Computed properties of Zr2GePTe2 (P-4m2)

This crystal was derived from Zr2GeAsTe2 (P-4m2; itself a constructed crystal) by replacing As by P.

The geometry is from r2SCAN+D3(BJ) (VASP, 500 eV cutoff) under symmetry constraints. Values from rev-vdW-DF2 (VASP) follow a separate relaxation.

Computing times, on virtual CPUs of a shared Intel Xeon server
Method | k-points | One run
r2SCAN+D3(BJ) (VASP) | 9×9×4 | 3.4 min on 1 CPU
rev-vdW-DF2 (VASP) | 9×9×4 | 1.8 min on 1 CPU
rSCAN (VASP) | 9×9×4 | 3.4 min on 1 CPU
MS-PBEl (VASP) | 9×9×4 | 4.1 min on 1 CPU
HSE06+D3(BJ) (VASP) | 8×8×4 | 9.5 min on 16 CPUs
One run is the wall time to compute the 6-atom cell from scratch, at fixed geometry with those k-points, plus any analysis of its bands, orbitals and charges, which differs between methods. HSE06+D3(BJ) (VASP) takes its exact exchange from every second k-point along each axis.

The formation energy's elemental references include orthorhombic P. Optical values are for the mean permittivity over polarisations, from direct transitions, broadened by 0.1 eV or more, and lack excitons, local fields and phonons. They have a k-mesh of their own (18×18×8), which can leave them a few per cent off. Free electrons have Gaussian fillings of 0.2 eV here, and an assumed damping of 0.1 eV. In tests on known metals, the reflectance of orange or red light was typically 5 points off, but up to 30 in coloured ones such as copper and gold. In tests on known crystals, the index and extinction at 193 nm were typically 0.1 off, and at times 0.6. The density of states is a broadened average over interpolated bands, and can be 20% or more from the value at the Fermi level itself.

data_Zr2GePTe2
_symmetry_space_group_name_H-M 'P-4m2'
_symmetry_Int_Tables_number 115
_cell_length_a 3.712
_cell_length_b 3.712
_cell_length_c 9.972
_cell_angle_alpha 90
_cell_angle_beta 90
_cell_angle_gamma 90
loop_
_atom_site_label
_atom_site_fract_x
_atom_site_fract_y
_atom_site_fract_z
Ge1 0 0 0
P1 0.5 0.5 0
Zr1 0.5 0 0.2054
Te1 0 0.5 0.3445

Formation energy (eV/atom): r2SCAN+D3(BJ) gives −1.024, rev-vdW-DF2 gives −0.912
Volume per atom (Å³): r2SCAN+D3(BJ) gives 22.90, rev-vdW-DF2 gives 22.83
Reflectance at 589 nm (%): r2SCAN+D3(BJ) gives 41.5, rev-vdW-DF2 gives 46.4
Refractive index at 589 nm: r2SCAN+D3(BJ) gives 3.94, rev-vdW-DF2 gives 4.12
Extinction coefficient at 193 nm: r2SCAN+D3(BJ) gives 2.33, rev-vdW-DF2 gives 2.27
Density of states at E_F (states/eV per atom): r2SCAN+D3(BJ) gives 0.23, rev-vdW-DF2 gives 0.27
Highest phonon at Γ (cm⁻¹): rev-vdW-DF2 gives 306

It has no band gap in r2SCAN+D3(BJ), and the states at the Fermi level are mainly Zr d. It has none in HSE06+D3(BJ) either.

At 0 K, rev-vdW-DF2 finds no imaginary vibration at the zone centre.